Relaxed crystal structures

K2CdGeO4 (Pca21), relaxed in r2SCAN+rVV10:
{"group": "Pca2_1", "cell": {"a": 11.407, "b": 5.701, "c": 16.071}, "sites": [["K", "4a", 0.0118, 0.5104, 0.064], ["K", "4a", 0.2618, 0.5503, 0.1859], ["K", "4a", 0.981, 0.9965, 0.947], ["K", "4a", 0.7275, 0.945, 0.8221], ["Cd", "4a", 0.0127, 0.0148, 0.194], ["Cd", "4a", 0.7407, 0.4525, 0.9415], ["Ge", "4a", 0.2657, 0.028, 0.074], ["Ge", "4a", 0.9914, 0.4751, 0.8156], ["O", "4a", 0.3138, 0.2801, 0.0212], ["O", "4a", 0.3928, 0.864, 0.0975], ["O", "4a", 0.1927, 0.1055, 0.1661], ["O", "4a", 0.9916, 0.2192, 0.3077], ["O", "4a", 0.6754, 0.1561, 1.0135], ["O", "4a", 0.5799, 0.621, 0.8988], ["O", "4a", 0.8467, 0.374, 0.8343], ["O", "4a", 0.0339, 0.3468, 0.7203]]}

Cs2CdGeO4 (Pca21), relaxed in r2SCAN+rVV10:
{"group": "Pca2_1", "cell": {"a": 11.937, "b": 5.928, "c": 17.343}, "sites": [["Cs", "4a", 0.0156, 0.5017, 0.064], ["Cs", "4a", 0.2594, 0.5592, 0.1868], ["Cs", "4a", 0.9849, 0.9969, 0.9372], ["Cs", "4a", 0.7367, 0.9391, 0.8142], ["Cd", "4a", 0.0075, 0.0049, 0.1883], ["Cd", "4a", 0.7461, 0.454, 0.9387], ["Ge", "4a", 0.2634, 0.0412, 0.0655], ["Ge", "4a", 0.9957, 0.4932, 0.8129], ["O", "4a", 0.2921, 0.3131, 0.0294], ["O", "4a", 0.3911, 0.9183, 0.0957], ["O", "4a", 0.1759, 0.0668, 0.1467], ["O", "4a", 0.9869, 0.2208, 0.2882], ["O", "4a", 0.7066, 0.1306, 0.9924], ["O", "4a", 0.5857, 0.5682, 0.8908], ["O", "4a", 0.8572, 0.4275, 0.8409], ["O", "4a", 0.0281, 0.3318, 0.7303]]}

Cs2Cd3SnSe6 (C2/c), relaxed in r2SCAN+rVV10:
{"group": "C2/c", "cell": {"a": 11.824, "b": 11.825, "c": 22.941, "beta": 97.44}, "sites": [["Cs", "8f", 0.668, 0.4355, 0.4244], ["Cs", "8f", 0.4193, 0.1876, 0.421], ["Cd", "4e", 0, 0.0555, 0.25], ["Cd", "4e", 0, 0.5698, 0.25], ["Cd", "8f", 0.2573, 0.3123, 0.251], ["Cd", "8f", 0.2809, 0.5627, 0.3753], ["Sn", "8f", 0.0324, 0.3131, 0.3816], ["Se", "8f", 0.1467, 0.1827, 0.3214], ["Se", "8f", 0.4048, 0.427, 0.3221], ["Se", "8f", 0.8875, 0.4416, 0.3204], ["Se", "8f", 0.1323, 0.6994, 0.3213], ["Se", "8f", 0.1694, 0.4346, 0.4476], ["Se", "8f", 0.9273, 0.1927, 0.4478]]}

Cs2Cd7SnSe10 (C2/c), relaxed in r2SCAN+rVV10:
{"group": "C2/c", "cell": {"a": 11.976, "b": 11.975, "c": 35.068, "beta": 94.91}, "sites": [["Cs", "8f", 0.6743, 0.4382, 0.4514], ["Cs", "8f", 0.424, 0.1873, 0.4491], ["Cd", "4e", 0, 0.3136, 0.25], ["Cd", "4e", 0, 0.8125, 0.25], ["Cd", "8f", 0.2494, 0.5628, 0.2498], ["Cd", "8f", 0.0289, 0.5674, 0.34], ["Cd", "8f", 0.2681, 0.8063, 0.3395], ["Cd", "8f", 0.0159, 0.0586, 0.3393], ["Cd", "8f", 0.2768, 0.3191, 0.3398], ["Cd", "8f", 0.2927, 0.5627, 0.4192], ["Sn", "8f", 0.0436, 0.3126, 0.4237], ["Se", "8f", 0.1362, 0.4382, 0.2949], ["Se", "8f", 0.3859, 0.688, 0.2945], ["Se", "8f", 0.1371, 0.9383, 0.2948], ["Se", "8f", 0.3859, 0.187, 0.2951], ["Se", "8f", 0.1613, 0.1842, 0.3842], ["Se", "8f", 0.4218, 0.426, 0.3859], ["Se", "8f", 0.905, 0.4405, 0.3845], ["Se", "8f", 0.1475, 0.7006, 0.3862], ["Se", "8f", 0.1753, 0.4335, 0.4658], ["Se", "8f", 0.9337, 0.1915, 0.4661]]}

Cs2Cd5SnSe8 (C2/c), relaxed in r2SCAN:
{"group": "C2/c", "cell": {"a": 12.04, "b": 12.033, "c": 29.147, "beta": 95.9}, "sites": [["Cs", "8f", 0.5477, 0.3134, 0.4402], ["Cs", "8f", 0.2944, 0.0651, 0.4377], ["Cd", "8f", 0.8853, 0.4307, 0.3049], ["Cd", "8f", 0.1452, 0.6914, 0.3048], ["Cd", "8f", 0.1321, 0.1841, 0.3051], ["Cd", "8f", 0.3909, 0.4449, 0.302], ["Cd", "8f", 0.9131, 0.1867, 0.4013], ["Sn", "8f", 0.165, 0.4369, 0.4067], ["Se", "4e", 0, 0.3122, 0.25], ["Se", "4e", 0, 0.8095, 0.25], ["Se", "8f", 0.2472, 0.5649, 0.2485], ["Se", "8f", 0.2803, 0.3119, 0.358], ["Se", "8f", 0.0255, 0.5645, 0.3592], ["Se", "8f", 0.0366, 0.0497, 0.3594], ["Se", "8f", 0.7666, 0.3234, 0.3607], ["Se", "8f", 0.0588, 0.3142, 0.4574], ["Se", "8f", 0.298, 0.5574, 0.4579]]}

Cs2Cd5SnSe8 (C2/c), relaxed in r2SCAN+rVV10:
{"group": "C2/c", "cell": {"a": 11.92, "b": 11.916, "c": 28.97, "beta": 95.89}, "sites": [["Cs", "8f", 0.5476, 0.3131, 0.4407], ["Cs", "8f", 0.2945, 0.0655, 0.4381], ["Cd", "8f", 0.8855, 0.4306, 0.3054], ["Cd", "8f", 0.1451, 0.6913, 0.3056], ["Cd", "8f", 0.1325, 0.1837, 0.3054], ["Cd", "8f", 0.391, 0.4444, 0.3022], ["Cd", "8f", 0.9137, 0.1861, 0.4016], ["Sn", "8f", 0.1656, 0.4363, 0.4075], ["Se", "4e", 0, 0.312, 0.25], ["Se", "4e", 0, 0.8085, 0.25], ["Se", "8f", 0.2467, 0.5649, 0.2487], ["Se", "8f", 0.2821, 0.3103, 0.3587], ["Se", "8f", 0.0246, 0.5653, 0.3602], ["Se", "8f", 0.0382, 0.0478, 0.36], ["Se", "8f", 0.7659, 0.3245, 0.3617], ["Se", "8f", 0.0592, 0.3127, 0.4586], ["Se", "8f", 0.2995, 0.5574, 0.4591]]}

Cs2HgCd4SnSe8 (C2/c), relaxed in r2SCAN+rVV10:
{"group": "C2/c", "cell": {"a": 11.944, "b": 11.935, "c": 28.922, "beta": 95.9}, "sites": [["Cs", "8f", 0.5488, 0.3114, 0.443], ["Cs", "8f", 0.2954, 0.0666, 0.4401], ["Cd", "8f", 0.8857, 0.4324, 0.3045], ["Cd", "8f", 0.1433, 0.6907, 0.3062], ["Cd", "8f", 0.1348, 0.1836, 0.3053], ["Cd", "8f", 0.3911, 0.4419, 0.3025], ["Hg", "8f", 0.912, 0.1861, 0.3937], ["Sn", "8f", 0.1654, 0.4361, 0.4077], ["Se", "4e", 0, 0.3105, 0.25], ["Se", "4e", 0, 0.8076, 0.25], ["Se", "8f", 0.2475, 0.5649, 0.25], ["Se", "8f", 0.2824, 0.3095, 0.3589], ["Se", "8f", 0.0235, 0.5649, 0.3603], ["Se", "8f", 0.0429, 0.0434, 0.3597], ["Se", "8f", 0.7626, 0.3292, 0.3612], ["Se", "8f", 0.058, 0.311, 0.4571], ["Se", "8f", 0.2992, 0.5591, 0.4574]]}

Cs2Cd4ZnSnSe8 (C2/c), relaxed in r2SCAN+rVV10:
{"group": "C2/c", "cell": {"a": 11.778, "b": 11.833, "c": 28.67, "beta": 95.74}, "sites": [["Cs", "8f", 0.545, 0.3145, 0.4418], ["Cs", "8f", 0.2877, 0.0728, 0.4373], ["Cd", "8f", 0.8813, 0.4345, 0.3049], ["Cd", "8f", 0.1428, 0.6969, 0.3053], ["Cd", "8f", 0.1331, 0.1818, 0.3029], ["Zn", "8f", 0.3933, 0.4446, 0.301], ["Cd", "8f", 0.9147, 0.1838, 0.3996], ["Sn", "8f", 0.1697, 0.4353, 0.4042], ["Se", "4e", 0, 0.3164, 0.25], ["Se", "4e", 0, 0.8225, 0.25], ["Se", "8f", 0.2532, 0.5595, 0.2537], ["Se", "8f", 0.289, 0.314, 0.3526], ["Se", "8f", 0.0228, 0.568, 0.3606], ["Se", "8f", 0.0315, 0.0415, 0.3549], ["Se", "8f", 0.7654, 0.3274, 0.3634], ["Se", "8f", 0.0691, 0.3046, 0.456], ["Se", "8f", 0.3037, 0.5531, 0.4584]]}

Cs2Cd5SnSe8 (Cc), relaxed in r2SCAN+rVV10:
{"group": "Cc", "cell": {"a": 11.913, "b": 11.919, "c": 28.984, "beta": 95.9}, "sites": [["Cs", "4a", 0.547, 0.3114, 0.44], ["Cs", "4a", 0.2999, 0.0589, 0.4425], ["Cs", "4a", 0.4534, 0.3136, 0.0609], ["Cs", "4a", 0.7058, 0.066, 0.0637], ["Cd", "4a", 0.8847, 0.4315, 0.3065], ["Cd", "4a", 0.1443, 0.6912, 0.3044], ["Cd", "4a", 0.1313, 0.1847, 0.3069], ["Cd", "4a", 0.3925, 0.4441, 0.308], ["Cd", "4a", 0.1044, 0.4419, 0.1963], ["Cd", "4a", 0.8647, 0.6822, 0.1961], ["Cd", "4a", 0.8565, 0.1937, 0.1966], ["Cd", "4a", 0.6181, 0.4348, 0.1998], ["Cd", "4a", 0.9108, 0.189, 0.4035], ["Cd", "4a", 0.8351, 0.4369, 0.1003], ["Sn", "4a", 0.1623, 0.4395, 0.4092], ["Sn", "4a", 0.0837, 0.1864, 0.0944], ["Se", "4a", -0.0005, 0.313, 0.2513], ["Se", "4a", -0.0047, 0.8131, 0.2521], ["Se", "4a", 0.2517, 0.5599, 0.251], ["Se", "4a", 0.7522, 0.5663, 0.2528], ["Se", "4a", 0.2791, 0.3093, 0.3622], ["Se", "4a", 0.0235, 0.5671, 0.3603], ["Se", "4a", 0.0404, 0.0519, 0.3637], ["Se", "4a", 0.7633, 0.3247, 0.3616], ["Se", "4a", 0.0509, 0.3211, 0.4607], ["Se", "4a", 0.2954, 0.5614, 0.4606], ["Se", "4a", 0.7072, 0.302, 0.142], ["Se", "4a", 0.9837, 0.5751, 0.1399], ["Se", "4a", 0.97, 0.0577, 0.1433], ["Se", "4a", 0.2249, 0.3161, 0.1413], ["Se", "4a", 0.9463, 0.3047, 0.0433], ["Se", "4a", 0.6914, 0.5647, 0.0429]]}

Cs2Cd5SnSe8 (P-42m), relaxed in r2SCAN+rVV10:
{"group": "P-42m", "cell": {"a": 7.195, "c": 9.518}, "sites": [["Cs", "1a", 0, 0, 0], ["Cs", "1b", 0.5, 0.5, 0.5], ["Cd", "1c", 0, 0, 0.5], ["Cd", "4m", 0, 0.5, 0.2525], ["Sn", "1d", 0.5, 0.5, 0], ["Se", "4n", 0.2025, 0.2025, 0.3298], ["Se", "4n", 0.2973, 0.2973, 0.8469]]}
